Relaxed point defects in BiOS (I4/mmm)

Each is one defect in a periodic cell, named by the atoms that it adds and removes. Nearby atoms may have rearranged, and its site needn't be the most stable one. Unless it was free, the lattice is the bulk crystal's, which may come from another functional.

One interstitial S atom (Bi18O18S19, charge +2), loosely relaxed in r2SCAN+rVV10:
55
Lattice="-5.8726 -5.8726 -7.2889 -5.8726 5.8726 -7.2889 5.8726 -5.8726 -7.2889" pbc="T T T"
Bi -5.84 -5.844 -19.496
O -3.964 -5.866 -18.199
O -5.887 -3.914 -18.25
Bi -4.028 -3.913 -16.994
S -1.98 -6.107 -15.615
S -5.893 -1.959 -15.614
S -1.978 -1.717 -15.608
S -1.986 -3.917 -14.533
S -1.984 -6.002 -13.588
S -5.909 -1.957 -13.551
S -1.983 -1.836 -13.584
Bi 0.034 -7.859 -12.207
Bi -4.06 -3.913 -12.167
Bi 0.098 -3.913 -12.17
Bi -7.855 0.002 -12.172
Bi -3.995 0.029 -12.206
O -1.98 -7.826 -10.956
O -3.952 -5.866 -10.974
O -0.012 -5.865 -10.973
O -1.981 -3.914 -11
O -3.951 -1.961 -10.974
O -0.011 -1.961 -10.973
O -1.981 -0.001 -10.956
O -3.947 1.961 -10.961
O 1.91 -7.837 -10.908
O -5.892 -3.914 -10.914
O 1.931 -3.914 -10.915
O -7.853 -1.947 -10.921
O -5.873 0.006 -10.91
O -7.854 1.958 -10.896
Bi -1.982 -5.865 -9.718
Bi 1.882 -5.851 -9.66
Bi -5.839 -5.848 -9.658
Bi -5.838 -1.981 -9.658
Bi -1.98 -1.962 -9.718
Bi 1.88 -1.979 -9.66
Bi -5.806 1.957 -9.703
Bi -1.978 1.958 -9.676
S -3.938 -3.914 -8.322
S -0.024 -3.911 -8.321
S 3.891 -3.912 -8.328
S -3.94 0.01 -8.326
S -0.02 0.007 -8.326
S -3.942 3.912 -8.326
S -3.936 -3.917 -6.259
S -0.03 -3.917 -6.258
S 3.89 -3.911 -6.277
S -3.93 -0.002 -6.263
S -0.033 -0.001 -6.262
S -3.93 3.916 -6.263
Bi -1.984 -1.956 -4.883
Bi 1.881 -1.982 -4.92
Bi -1.98 1.958 -4.911
O 0 -1.964 -3.622
O -1.981 -0.008 -3.632

O in place of one Bi atom (Bi17O19S18, charge -5), loosely relaxed in r2SCAN+rVV10:
54
Lattice="-5.8726 -5.8726 -7.2889 -5.8726 5.8726 -7.2889 5.8726 -5.8726 -7.2889" pbc="T T T"
O -3.788 -5.875 -18.116
O -5.87 -3.794 -18.135
Bi -7.775 -3.964 -16.988
Bi -3.963 -3.965 -16.989
S -5.87 -5.871 -15.612
S -1.994 -5.87 -15.578
S -9.7 -2.024 -15.559
S -5.869 -1.981 -15.577
S -2.038 -2.027 -15.562
O -0.004 -0.002 -13.951
S -1.944 -5.879 -13.521
S -9.642 -2.095 -13.513
S -2.101 -2.099 -13.516
S -5.868 -1.938 -13.521
Bi 0.007 -7.956 -12.221
Bi 0.005 -3.797 -12.222
Bi -7.955 -0.004 -12.217
Bi -3.77 -0.006 -12.22
Bi -7.78 -3.96 -12.14
Bi -3.958 -3.964 -12.139
O 0.004 -5.874 -10.983
O -1.959 -7.849 -10.927
O 1.967 -7.85 -10.928
O -3.793 -5.876 -10.939
O -1.959 -3.9 -10.927
O 1.967 -3.9 -10.928
O -5.869 -3.798 -10.915
O -7.842 -1.971 -10.944
O -3.895 -1.968 -10.946
O -5.873 -0.002 -10.943
O -7.844 1.964 -10.945
O -3.894 1.962 -10.945
O 0.003 -2.084 -10.847
O -2.073 -0.002 -10.825
Bi -1.942 -5.876 -9.723
Bi 1.948 -5.876 -9.726
Bi -5.867 -1.94 -9.719
Bi -1.902 -1.913 -9.699
Bi 1.909 -1.911 -9.699
Bi -5.867 1.935 -9.718
S 0.002 -3.886 -8.29
S -3.829 -3.85 -8.271
S 3.831 -3.844 -8.268
S -3.872 0 -8.29
S 0.004 -0.006 -6.263
S 0.005 -3.955 -6.235
S -3.766 -3.785 -6.225
S 3.773 -3.785 -6.222
S -3.92 -0.007 -6.234
Bi -1.906 -1.918 -4.851
Bi 1.917 -1.918 -4.85
O -2.072 -0.002 -3.653
O 0.004 -2.084 -3.629
Bi 0.001 -0.002 -1.335
